Relaxed surfaces of RhFe5B2O12 (P21/m)

Miller indices refer to the conventional cell with roughly a = 10.1 Å, b = 8.6 Å, c = 4.5 Å, beta = 90.1°. A slab's termination, or an adsorbate's site, needn't be the most stable one. Unless it was free, the lattice is the bulk crystal's, which may come from another functional.

A (100) slab with OH added as an adsorbate (B16Fe40HO97Rh8, net moment 3 μB), relaxed in r2SCAN+U with the first 48 atoms held:
162
Lattice="-8.946 0 0 -4.473 -8.5681 0 0 0 33.8421" pbc="T T F"
O -7.705 -3.626 5.958
O -3.237 -3.625 5.957
O -7.713 -0.657 5.96
O -3.245 -0.657 5.959
O -12.191 -6.426 6.467
O -7.718 -6.426 6.467
Fe -6.924 -2.14 6.635
Fe -2.455 -2.14 6.632
Fe -8.757 -8.087 6.878
Fe -4.282 -8.089 6.877
Fe -8.752 -4.76 6.874
Fe -4.281 -4.762 6.874
O -10.076 -6.428 7.732
O -5.603 -6.427 7.733
O -9.888 -3.333 7.739
O -5.416 -3.332 7.741
O -5.419 -0.954 7.738
O -0.946 -0.954 7.736
B -11.519 -6.426 7.757
B -7.046 -6.426 7.757
B -9.264 -2.143 8.427
O -7.829 -2.142 8.425
B -4.791 -2.144 8.429
O -3.356 -2.142 8.425
O -12.139 -7.626 8.493
O -7.665 -7.626 8.492
O -7.667 -5.227 8.492
O -3.194 -5.226 8.492
Fe -6.672 -3.725 9.36
Fe -2.198 -3.725 9.359
Fe -6.67 -0.56 9.359
Fe -2.198 -0.56 9.358
Rh -9.032 -6.427 9.581
Rh -4.559 -6.427 9.582
O -9.866 -2.143 9.802
O -5.393 -2.143 9.803
O -10.154 -7.825 10.349
O -5.681 -7.826 10.348
O -10.155 -5.029 10.347
O -5.682 -5.028 10.347
O -7.72 -3.546 10.922
O -3.247 -3.546 10.921
O -7.72 -0.737 10.92
O -3.247 -0.737 10.92
O -8.043 -6.426 11.437
O -3.57 -6.426 11.437
Rh -8.863 -2.141 11.644
Rh -4.39 -2.142 11.644
Fe -11.192 -7.989 11.917
Fe -6.719 -7.989 11.917
Fe -11.191 -4.862 11.916
Fe -6.718 -4.862 11.916
B -8.663 -6.425 12.806
B -4.19 -6.425 12.806
O -10.215 -3.331 12.808
O -5.742 -3.331 12.808
O -5.744 -0.952 12.807
O -1.271 -0.952 12.807
O -10.09 -6.426 12.863
O -5.617 -6.426 12.863
O -7.84 -2.141 13.45
O -3.367 -2.141 13.45
O -12.476 -7.605 13.499
O -8.003 -7.605 13.499
O -8.005 -5.246 13.497
O -3.532 -5.246 13.497
B -6.388 -2.141 13.477
B -1.915 -2.141 13.477
Fe -8.975 -3.761 14.372
Fe -4.502 -3.761 14.372
Fe -8.975 -0.522 14.372
Fe -4.502 -0.522 14.372
Fe -11.177 -6.426 14.776
Fe -6.704 -6.426 14.776
O -5.823 -2.141 14.849
O -1.35 -2.141 14.85
O -10.109 -7.858 15.33
O -5.636 -7.858 15.33
O -10.109 -4.993 15.33
O -5.636 -4.993 15.33
O -8.009 -3.573 16.01
O -3.535 -3.574 16.01
O -8.008 -0.709 16.009
O -3.536 -0.71 16.01
O -12.295 -6.426 16.49
O -7.822 -6.427 16.49
Fe -6.94 -2.141 16.564
Fe -2.467 -2.142 16.564
Fe -9.142 -8.046 16.968
Fe -4.669 -8.045 16.967
Fe -9.143 -4.806 16.968
Fe -4.669 -4.807 16.968
O -10.112 -3.32 17.844
O -5.639 -3.321 17.843
O -5.641 -0.963 17.843
O -1.168 -0.961 17.842
B -11.729 -6.426 17.863
O -10.277 -6.427 17.888
B -7.257 -6.426 17.861
O -5.805 -6.427 17.888
O -12.374 -7.615 18.533
O -7.9 -7.616 18.532
O -7.901 -5.236 18.531
O -3.429 -5.237 18.533
B -9.454 -2.141 18.536
O -8.027 -2.14 18.478
B -4.981 -2.142 18.536
O -3.554 -2.141 18.479
Fe -6.927 -3.703 19.422
Fe -2.453 -3.705 19.426
Fe -6.925 -0.577 19.426
Fe -2.452 -0.578 19.424
Rh -9.253 -6.425 19.694
Rh -4.784 -6.426 19.694
O -5.6 -2.144 19.905
O -1.127 -2.139 19.904
O -10.393 -7.829 20.418
O -5.931 -7.826 20.423
O -10.394 -5.023 20.415
O -5.93 -5.024 20.417
O -3.485 -3.552 20.997
O -7.959 -3.533 20.994
O -3.484 -0.751 20.998
O -7.961 -0.731 20.993
O -8.275 -6.419 21.547
O -3.782 -6.422 21.529
Rh -4.606 -2.152 21.76
Rh -9.079 -2.132 21.76
Fe -11.431 -8.002 21.987
Fe -6.977 -8.011 21.987
Fe -11.431 -4.859 21.983
Fe -6.981 -4.848 21.974
O -10.441 -3.338 22.828
O -5.973 -0.952 22.833
B -8.888 -6.432 22.924
O -5.814 -6.426 22.911
B -4.381 -6.426 22.896
O -5.974 -3.352 22.856
O -1.493 -0.937 22.87
O -10.321 -6.428 22.952
O -12.688 -7.611 23.588
O -8.234 -7.613 23.588
O -8.234 -5.24 23.611
O -3.741 -5.247 23.604
O -3.556 -2.154 23.607
O -8.037 -2.14 23.604
B -6.596 -2.139 23.58
B -2.114 -2.141 23.583
Fe -9.378 -3.833 24.429
Fe -4.902 -0.448 24.449
Fe -4.883 -3.789 24.469
Fe -0.417 -0.463 24.515
Fe -11.364 -6.418 24.732
Fe -6.751 -6.423 24.687
O -1.434 -2.177 24.874
O -5.92 -2.128 24.871
O -6.038 -7.945 25.348
O -10.424 -7.825 25.288
O -10.474 -5.033 25.259
O -5.891 -4.976 25.383
H -4.303 -6.131 26.013
O -3.463 -6.597 26.165

A (100) slab with O added as an adsorbate (B16Fe40O97Rh8), relaxed in r2SCAN+U with the first 48 atoms held:
161
Lattice="-8.946 0 0 -4.473 -8.5681 0 0 0 33.8421" pbc="T T F"
O -7.705 -3.626 5.958
O -3.237 -3.625 5.957
O -7.713 -0.657 5.96
O -3.245 -0.657 5.959
O -12.191 -6.426 6.467
O -7.718 -6.426 6.467
Fe -6.924 -2.14 6.635
Fe -2.455 -2.14 6.632
Fe -8.757 -8.087 6.878
Fe -4.282 -8.089 6.877
Fe -8.752 -4.76 6.874
Fe -4.281 -4.762 6.874
O -10.076 -6.428 7.732
O -5.603 -6.427 7.733
O -9.888 -3.333 7.739
O -5.416 -3.332 7.741
O -5.419 -0.954 7.738
O -0.946 -0.954 7.736
B -11.519 -6.426 7.757
B -7.046 -6.426 7.757
B -9.264 -2.143 8.427
O -7.829 -2.142 8.425
B -4.791 -2.144 8.429
O -3.356 -2.142 8.425
O -12.139 -7.626 8.493
O -7.665 -7.626 8.492
O -7.667 -5.227 8.492
O -3.194 -5.226 8.492
Fe -6.672 -3.725 9.36
Fe -2.198 -3.725 9.359
Fe -6.67 -0.56 9.359
Fe -2.198 -0.56 9.358
Rh -9.032 -6.427 9.581
Rh -4.559 -6.427 9.582
O -9.866 -2.143 9.802
O -5.393 -2.143 9.803
O -10.154 -7.825 10.349
O -5.681 -7.826 10.348
O -10.155 -5.029 10.347
O -5.682 -5.028 10.347
O -7.72 -3.546 10.922
O -3.247 -3.546 10.921
O -7.72 -0.737 10.92
O -3.247 -0.737 10.92
O -8.043 -6.426 11.437
O -3.57 -6.426 11.437
Rh -8.863 -2.141 11.644
Rh -4.39 -2.142 11.644
Fe -11.192 -7.989 11.917
Fe -6.719 -7.989 11.917
Fe -11.191 -4.862 11.916
Fe -6.718 -4.861 11.916
B -8.663 -6.425 12.806
B -4.19 -6.425 12.806
O -10.215 -3.33 12.808
O -5.742 -3.33 12.808
O -5.743 -0.952 12.808
O -1.27 -0.952 12.807
O -10.09 -6.426 12.864
O -5.617 -6.426 12.864
O -7.84 -2.14 13.45
O -3.367 -2.141 13.45
O -12.475 -7.604 13.499
O -8.003 -7.604 13.499
O -8.005 -5.246 13.497
O -3.532 -5.246 13.497
B -6.388 -2.14 13.477
B -1.915 -2.141 13.477
Fe -8.974 -3.76 14.372
Fe -4.502 -3.76 14.372
Fe -8.975 -0.521 14.372
Fe -4.502 -0.521 14.373
Fe -11.176 -6.424 14.776
Fe -6.704 -6.425 14.776
O -5.823 -2.14 14.85
O -1.349 -2.14 14.849
O -10.109 -7.857 15.331
O -5.635 -7.857 15.331
O -10.108 -4.992 15.331
O -5.636 -4.992 15.33
O -8.008 -3.572 16.01
O -3.536 -3.572 16.01
O -8.008 -0.708 16.01
O -3.535 -0.708 16.01
O -12.292 -6.424 16.492
O -7.823 -6.424 16.49
Fe -6.94 -2.14 16.566
Fe -2.466 -2.14 16.563
Fe -9.141 -8.043 16.968
Fe -4.668 -8.042 16.968
Fe -9.141 -4.804 16.969
Fe -4.67 -4.804 16.969
O -10.112 -3.319 17.844
O -5.639 -3.32 17.846
O -5.64 -0.961 17.842
O -1.167 -0.961 17.841
B -11.728 -6.423 17.864
O -10.276 -6.423 17.893
B -7.256 -6.423 17.862
O -5.805 -6.423 17.886
O -12.373 -7.611 18.533
O -7.899 -7.612 18.533
O -7.9 -5.233 18.533
O -3.428 -5.233 18.533
B -9.452 -2.14 18.535
O -8.026 -2.14 18.478
B -4.981 -2.141 18.536
O -3.554 -2.14 18.477
Fe -6.925 -3.706 19.431
Fe -2.453 -3.703 19.426
Fe -6.923 -0.574 19.423
Fe -2.453 -0.578 19.418
Rh -9.252 -6.422 19.699
Rh -4.783 -6.422 19.693
O -5.601 -2.139 19.906
O -1.126 -2.139 19.904
O -10.394 -7.826 20.42
O -5.924 -7.828 20.414
O -10.395 -5.017 20.419
O -5.927 -5.021 20.427
O -7.956 -3.535 21.003
O -3.49 -3.536 20.993
O -7.961 -0.736 20.989
O -3.49 -0.741 20.988
O -3.783 -6.423 21.523
O -8.253 -6.423 21.553
Rh -9.08 -2.135 21.758
Rh -4.613 -2.138 21.762
Fe -11.443 -8.001 21.981
Fe -6.981 -8.002 21.964
Fe -11.445 -4.838 21.98
Fe -6.951 -4.821 22.008
O -10.441 -3.334 22.849
O -5.973 -0.932 22.846
O -1.507 -0.93 22.848
O -10.294 -6.409 22.926
B -8.864 -6.4 22.918
O -5.822 -6.426 22.919
B -4.384 -6.422 22.897
O -5.959 -3.334 22.876
O -12.703 -7.614 23.578
O -8.234 -7.602 23.636
O -8.228 -5.223 23.604
O -3.767 -5.238 23.58
O -8.032 -2.132 23.612
B -6.582 -2.148 23.59
O -3.558 -2.146 23.607
B -2.113 -2.132 23.58
Fe -0.377 -0.489 24.449
Fe -9.348 -3.789 24.474
Fe -4.732 -3.701 24.519
Fe -4.955 -0.435 24.493
Fe -6.765 -6.538 24.675
Fe -11.244 -6.368 24.721
O -5.924 -2.11 24.883
O -1.443 -2.124 24.87
O -10.471 -7.865 25.393
O -5.854 -7.894 25.399
O -10.417 -4.905 25.38
O -6.223 -4.865 25.415
O -4.965 -4.73 26.089

A (100) slab with O added as an adsorbate (B16Fe40O97Rh8, net moment 0.1 μB), relaxed in r2SCAN+U with the first 48 atoms held:
161
Lattice="-8.946 0 0 -4.473 -8.5681 0 0 0 33.8421" pbc="T T F"
O -7.705 -3.626 5.958
O -3.237 -3.625 5.957
O -7.713 -0.657 5.96
O -3.245 -0.657 5.959
O -12.191 -6.426 6.467
O -7.718 -6.426 6.467
Fe -6.924 -2.14 6.635
Fe -2.455 -2.14 6.632
Fe -8.757 -8.087 6.878
Fe -4.282 -8.089 6.877
Fe -8.752 -4.76 6.874
Fe -4.281 -4.762 6.874
O -10.076 -6.428 7.732
O -5.603 -6.427 7.733
O -9.888 -3.333 7.739
O -5.416 -3.332 7.741
O -5.419 -0.954 7.738
O -0.946 -0.954 7.736
B -11.519 -6.426 7.757
B -7.046 -6.426 7.757
B -9.264 -2.143 8.427
O -7.829 -2.142 8.425
B -4.791 -2.144 8.429
O -3.356 -2.142 8.425
O -12.139 -7.626 8.493
O -7.665 -7.626 8.492
O -7.667 -5.227 8.492
O -3.194 -5.226 8.492
Fe -6.672 -3.725 9.36
Fe -2.198 -3.725 9.359
Fe -6.67 -0.56 9.359
Fe -2.198 -0.56 9.358
Rh -9.032 -6.427 9.581
Rh -4.559 -6.427 9.582
O -9.866 -2.143 9.802
O -5.393 -2.143 9.803
O -10.154 -7.825 10.349
O -5.681 -7.826 10.348
O -10.155 -5.029 10.347
O -5.682 -5.028 10.347
O -7.72 -3.546 10.922
O -3.247 -3.546 10.921
O -7.72 -0.737 10.92
O -3.247 -0.737 10.92
O -8.043 -6.426 11.437
O -3.57 -6.426 11.437
Rh -8.863 -2.141 11.644
Rh -4.39 -2.142 11.644
Fe -11.192 -7.99 11.917
Fe -6.719 -7.99 11.917
Fe -11.191 -4.862 11.916
Fe -6.718 -4.861 11.916
B -8.663 -6.425 12.805
B -4.19 -6.425 12.806
O -10.215 -3.331 12.808
O -5.742 -3.331 12.808
O -5.743 -0.953 12.808
O -1.27 -0.952 12.808
O -10.09 -6.427 12.863
O -5.617 -6.427 12.863
O -7.839 -2.141 13.45
O -3.366 -2.141 13.45
O -12.475 -7.605 13.499
O -8.003 -7.605 13.498
O -8.004 -5.246 13.497
O -3.531 -5.246 13.497
B -6.387 -2.141 13.478
B -1.914 -2.141 13.478
Fe -8.974 -3.761 14.372
Fe -4.5 -3.76 14.372
Fe -8.974 -0.523 14.373
Fe -4.501 -0.523 14.372
Fe -11.175 -6.426 14.775
Fe -6.702 -6.426 14.774
O -5.823 -2.141 14.851
O -1.35 -2.141 14.851
O -10.108 -7.859 15.33
O -5.636 -7.859 15.329
O -10.109 -4.992 15.329
O -5.635 -4.992 15.329
O -8.007 -3.574 16.01
O -3.536 -3.572 16.012
O -8.009 -0.713 16.012
O -3.534 -0.71 16.01
O -12.295 -6.427 16.486
O -7.824 -6.427 16.486
Fe -6.94 -2.144 16.567
Fe -2.467 -2.14 16.567
Fe -9.139 -8.044 16.967
Fe -4.669 -8.044 16.967
Fe -9.14 -4.809 16.967
Fe -4.669 -4.809 16.967
O -10.108 -3.32 17.842
O -5.638 -0.964 17.843
B -11.726 -6.427 17.857
O -10.275 -6.427 17.881
B -7.252 -6.427 17.856
O -5.803 -6.426 17.878
O -5.635 -3.324 17.852
O -1.163 -0.961 17.851
O -12.37 -7.616 18.528
O -7.892 -7.617 18.528
O -7.894 -5.236 18.528
O -3.425 -5.236 18.527
B -9.448 -2.143 18.538
O -8.02 -2.144 18.486
B -4.975 -2.143 18.539
O -3.548 -2.139 18.485
Fe -6.908 -3.722 19.438
Fe -2.442 -3.713 19.417
Fe -6.914 -0.572 19.418
Fe -2.435 -0.564 19.437
Rh -9.243 -6.427 19.688
Rh -4.782 -6.426 19.692
O -10.064 -2.149 19.907
O -5.593 -2.137 19.908
O -10.393 -7.831 20.406
O -5.922 -7.828 20.429
O -10.393 -5.023 20.404
O -5.922 -5.024 20.429
O -7.956 -3.562 21.005
O -3.488 -3.546 20.988
O -7.966 -0.736 20.989
O -3.48 -0.723 21.003
O -8.235 -6.425 21.512
O -3.785 -6.429 21.502
Rh -9.029 -2.152 21.742
Rh -4.558 -2.133 21.743
Fe -11.414 -7.99 21.994
Fe -6.927 -7.98 22.048
Fe -11.417 -4.861 21.989
Fe -6.924 -4.876 22.05
O -10.382 -3.352 22.805
O -5.919 -3.325 22.811
O -1.442 -0.962 22.809
O -5.911 -0.932 22.804
O -10.289 -6.427 22.894
B -8.844 -6.425 22.896
O -5.829 -6.428 22.947
B -4.403 -6.425 22.89
O -12.688 -7.611 23.548
O -8.246 -7.635 23.55
O -8.25 -5.216 23.549
O -3.747 -5.236 23.54
O -3.504 -2.16 23.56
B -2.062 -2.16 23.552
O -7.978 -2.121 23.559
B -6.536 -2.125 23.552
Fe -9.365 -3.876 24.503
Fe -4.815 -3.784 24.46
Fe -0.34 -0.503 24.46
Fe -4.885 -0.413 24.501
Fe -11.254 -6.429 24.689
O -1.397 -2.171 24.837
O -5.871 -2.115 24.836
Fe -6.773 -6.429 24.987
O -10.535 -7.943 25.341
O -10.547 -4.911 25.343
O -5.823 -7.938 25.359
O -5.823 -4.921 25.359
O -7.918 -6.429 26.138

A (100) slab with O2H added as an adsorbate (B16Fe40HO98Rh8, net moment 1 μB), relaxed in r2SCAN+U with the first 48 atoms held:
163
Lattice="-8.946 0 0 -4.473 -8.5681 0 0 0 33.8421" pbc="T T F"
O -7.705 -3.626 5.958
O -3.237 -3.625 5.957
O -7.713 -0.657 5.96
O -3.245 -0.657 5.959
O -12.191 -6.426 6.467
O -7.718 -6.426 6.467
Fe -6.924 -2.14 6.635
Fe -2.455 -2.14 6.632
Fe -8.757 -8.087 6.878
Fe -4.282 -8.089 6.877
Fe -8.752 -4.76 6.874
Fe -4.281 -4.762 6.874
O -10.076 -6.428 7.732
O -5.603 -6.427 7.733
O -9.888 -3.333 7.739
O -5.416 -3.332 7.741
O -5.419 -0.954 7.738
O -0.946 -0.954 7.736
B -11.519 -6.426 7.757
B -7.046 -6.426 7.757
B -9.264 -2.143 8.427
O -7.829 -2.142 8.425
B -4.791 -2.144 8.429
O -3.356 -2.142 8.425
O -12.139 -7.626 8.493
O -7.665 -7.626 8.492
O -7.667 -5.227 8.492
O -3.194 -5.226 8.492
Fe -6.672 -3.725 9.36
Fe -2.198 -3.725 9.359
Fe -6.67 -0.56 9.359
Fe -2.198 -0.56 9.358
Rh -9.032 -6.427 9.581
Rh -4.559 -6.427 9.582
O -9.866 -2.143 9.802
O -5.393 -2.143 9.803
O -10.154 -7.825 10.349
O -5.681 -7.826 10.348
O -10.155 -5.029 10.347
O -5.682 -5.028 10.347
O -7.72 -3.546 10.922
O -3.247 -3.546 10.921
O -7.72 -0.737 10.92
O -3.247 -0.737 10.92
O -8.043 -6.426 11.437
O -3.57 -6.426 11.437
Rh -8.863 -2.141 11.644
Rh -4.39 -2.142 11.644
Fe -11.192 -7.989 11.917
Fe -6.719 -7.989 11.917
Fe -11.191 -4.862 11.916
Fe -6.718 -4.862 11.916
B -8.663 -6.426 12.806
B -4.191 -6.425 12.805
O -10.215 -3.331 12.808
O -5.742 -3.331 12.808
O -5.744 -0.953 12.808
O -1.271 -0.953 12.807
O -10.09 -6.426 12.864
O -5.617 -6.426 12.864
O -7.84 -2.141 13.45
O -12.476 -7.605 13.498
O -8.003 -7.605 13.499
O -8.005 -5.246 13.497
O -3.532 -5.246 13.497
B -6.388 -2.141 13.477
O -3.367 -2.142 13.45
B -1.915 -2.141 13.477
Fe -8.974 -3.761 14.372
Fe -4.501 -3.761 14.372
Fe -8.976 -0.522 14.372
Fe -4.503 -0.522 14.373
Fe -11.178 -6.426 14.776
Fe -6.705 -6.426 14.776
O -5.823 -2.141 14.85
O -1.35 -2.141 14.85
O -10.11 -7.858 15.33
O -5.637 -7.859 15.33
O -10.11 -4.993 15.328
O -5.637 -4.992 15.33
O -8.009 -3.574 16.011
O -3.535 -3.574 16.01
O -8.007 -0.709 16.009
O -3.537 -0.711 16.011
O -7.822 -6.427 16.49
O -3.354 -6.426 16.488
Fe -6.941 -2.141 16.565
Fe -2.466 -2.142 16.563
Fe -9.144 -8.045 16.968
Fe -4.669 -8.045 16.967
Fe -9.145 -4.808 16.967
Fe -4.671 -4.806 16.968
O -10.11 -3.322 17.846
O -5.638 -3.319 17.842
O -5.639 -0.961 17.849
O -1.168 -0.963 17.839
B -11.732 -6.426 17.859
O -10.282 -6.427 17.882
B -7.259 -6.426 17.864
O -5.806 -6.424 17.89
O -12.375 -7.614 18.531
O -7.904 -7.614 18.533
O -7.907 -5.238 18.532
O -3.427 -5.234 18.531
B -9.453 -2.14 18.537
O -8.026 -2.138 18.477
B -4.978 -2.142 18.535
O -3.552 -2.143 18.479
Fe -6.93 -3.705 19.417
Fe -2.443 -3.708 19.428
Fe -6.924 -0.573 19.429
Fe -2.451 -0.578 19.417
Rh -9.267 -6.426 19.694
Rh -4.781 -6.422 19.694
O -5.596 -2.146 19.907
O -1.126 -2.137 19.904
O -10.412 -7.825 20.434
O -5.922 -7.827 20.413
O -10.406 -5.027 20.433
O -5.926 -5.022 20.413
O -7.958 -3.538 20.986
O -3.478 -3.547 20.999
O -7.962 -0.741 20.995
O -3.48 -0.744 20.991
O -8.279 -6.41 21.514
O -3.796 -6.416 21.553
Rh -4.602 -2.15 21.743
Rh -9.073 -2.141 21.769
Fe -11.475 -8.001 22.001
Fe -6.938 -8.015 21.983
Fe -11.445 -4.853 22.007
Fe -6.986 -4.85 21.965
O -5.956 -3.361 22.846
O -5.985 -0.959 22.828
O -10.336 -6.451 22.945
B -8.906 -6.44 22.872
O -5.84 -6.418 22.925
B -4.402 -6.428 22.927
O -10.435 -3.338 22.861
O -1.459 -0.931 22.872
O -8.271 -7.639 23.509
O -12.739 -7.615 23.615
O -8.263 -5.263 23.591
O -3.776 -5.232 23.625
O -8.024 -2.198 23.6
B -6.6 -2.163 23.573
O -3.524 -2.127 23.598
B -2.061 -2.112 23.587
Fe -4.695 -0.615 24.291
Fe -4.928 -3.851 24.487
Fe -9.356 -3.8 24.473
Fe -6.835 -6.383 24.684
Fe -0.47 -0.375 24.67
Fe -11.29 -6.433 24.812
O -5.896 -2.129 24.859
O -1.427 -2.138 24.894
O -6.301 -7.958 25.347
O -10.398 -4.967 25.378
O -6.015 -4.934 25.4
O -10.105 -7.96 25.45
H -10.577 -8.457 26.133
O -12.759 -8.331 26.339
O -12.427 -7.066 26.339

A (100) slab with O2H added as an adsorbate (B16Fe40HO98Rh8, net moment 3 μB), relaxed in r2SCAN+U with the first 48 atoms held:
163
Lattice="-8.946 0 0 -4.473 -8.5681 0 0 0 33.8421" pbc="T T F"
O -7.705 -3.626 5.958
O -3.237 -3.625 5.957
O -7.713 -0.657 5.96
O -3.245 -0.657 5.959
O -12.191 -6.426 6.467
O -7.718 -6.426 6.467
Fe -6.924 -2.14 6.635
Fe -2.455 -2.14 6.632
Fe -8.757 -8.087 6.878
Fe -4.282 -8.089 6.877
Fe -8.752 -4.76 6.874
Fe -4.281 -4.762 6.874
O -10.076 -6.428 7.732
O -5.603 -6.427 7.733
O -9.888 -3.333 7.739
O -5.416 -3.332 7.741
O -5.419 -0.954 7.738
O -0.946 -0.954 7.736
B -11.519 -6.426 7.757
B -7.046 -6.426 7.757
B -9.264 -2.143 8.427
O -7.829 -2.142 8.425
B -4.791 -2.144 8.429
O -3.356 -2.142 8.425
O -12.139 -7.626 8.493
O -7.665 -7.626 8.492
O -7.667 -5.227 8.492
O -3.194 -5.226 8.492
Fe -6.672 -3.725 9.36
Fe -2.198 -3.725 9.359
Fe -6.67 -0.56 9.359
Fe -2.198 -0.56 9.358
Rh -9.032 -6.427 9.581
Rh -4.559 -6.427 9.582
O -9.866 -2.143 9.802
O -5.393 -2.143 9.803
O -10.154 -7.825 10.349
O -5.681 -7.826 10.348
O -10.155 -5.029 10.347
O -5.682 -5.028 10.347
O -7.72 -3.546 10.922
O -3.247 -3.546 10.921
O -7.72 -0.737 10.92
O -3.247 -0.737 10.92
O -8.043 -6.426 11.437
O -3.57 -6.426 11.437
Rh -8.863 -2.141 11.644
Rh -4.39 -2.142 11.644
Fe -11.192 -7.989 11.917
Fe -6.719 -7.989 11.917
Fe -11.191 -4.862 11.916
Fe -6.718 -4.862 11.916
B -8.663 -6.425 12.806
B -4.19 -6.425 12.806
O -10.215 -3.331 12.808
O -5.742 -3.331 12.808
O -5.744 -0.953 12.808
O -1.271 -0.953 12.808
O -10.09 -6.427 12.864
O -5.617 -6.427 12.864
O -12.476 -7.605 13.499
O -8.003 -7.605 13.499
O -8.005 -5.246 13.498
O -3.532 -5.246 13.498
O -7.84 -2.141 13.45
B -6.388 -2.141 13.477
O -3.367 -2.142 13.45
B -1.915 -2.142 13.477
Fe -8.975 -3.761 14.373
Fe -4.502 -3.761 14.372
Fe -8.975 -0.522 14.372
Fe -4.502 -0.523 14.373
Fe -11.177 -6.426 14.777
Fe -6.705 -6.426 14.777
O -5.823 -2.141 14.85
O -1.35 -2.141 14.85
O -10.109 -7.859 15.331
O -5.636 -7.859 15.331
O -10.109 -4.994 15.331
O -5.636 -4.994 15.331
O -8.009 -3.574 16.011
O -3.536 -3.574 16.011
O -8.009 -0.71 16.01
O -3.536 -0.711 16.011
O -12.296 -6.427 16.491
O -7.822 -6.427 16.491
Fe -6.94 -2.142 16.565
Fe -2.467 -2.142 16.565
Fe -9.144 -8.046 16.969
Fe -4.669 -8.046 16.969
Fe -9.143 -4.807 16.969
Fe -4.67 -4.807 16.969
O -10.112 -3.321 17.845
O -5.64 -3.322 17.844
O -5.642 -0.963 17.844
O -1.169 -0.963 17.843
B -11.731 -6.427 17.864
O -10.279 -6.427 17.888
B -7.257 -6.427 17.863
O -5.805 -6.427 17.891
O -12.375 -7.616 18.534
O -7.9 -7.617 18.533
O -7.902 -5.237 18.533
O -3.431 -5.238 18.534
B -9.454 -2.142 18.537
O -8.028 -2.141 18.48
B -4.982 -2.143 18.537
O -3.555 -2.142 18.479
Fe -6.926 -3.706 19.424
Fe -2.454 -3.707 19.426
Fe -6.927 -0.579 19.429
Fe -2.453 -0.58 19.424
Rh -9.255 -6.427 19.694
Rh -4.785 -6.428 19.698
O -5.601 -2.145 19.905
O -1.128 -2.14 19.905
O -10.397 -7.829 20.42
O -5.929 -7.829 20.424
O -10.398 -5.024 20.416
O -5.929 -5.025 20.422
O -7.959 -3.534 20.995
O -3.488 -3.55 20.996
O -7.963 -0.731 21
O -3.485 -0.749 20.998
O -8.269 -6.428 21.538
O -3.787 -6.429 21.542
Rh -9.08 -2.135 21.762
Rh -4.607 -2.149 21.76
Fe -11.437 -7.993 21.989
Fe -6.975 -8.008 21.986
Fe -11.438 -4.856 21.984
Fe -6.979 -4.844 21.981
O -10.449 -3.34 22.834
O -5.975 -0.947 22.83
O -10.318 -6.419 22.934
B -8.888 -6.422 22.911
O -5.815 -6.427 22.923
B -4.383 -6.421 22.913
O -5.973 -3.345 22.859
O -1.495 -0.939 22.866
O -12.689 -7.604 23.619
O -8.24 -7.607 23.595
O -8.245 -5.236 23.586
O -3.75 -5.235 23.604
O -8.035 -2.136 23.609
B -6.595 -2.139 23.583
O -3.561 -2.139 23.606
B -2.121 -2.143 23.584
Fe -9.373 -3.839 24.43
Fe -4.891 -0.46 24.425
Fe -4.914 -3.821 24.492
Fe -0.422 -0.478 24.504
Fe -11.344 -6.443 24.735
Fe -6.748 -6.435 24.701
O -1.441 -2.179 24.876
O -5.914 -2.115 24.872
O -10.457 -7.847 25.275
O -10.434 -5.027 25.343
O -6.017 -7.949 25.36
O -6.037 -4.911 25.36
O -3.505 -6.376 26.159
H -11.229 -5.452 27.201
O -11.768 -6.25 27.364
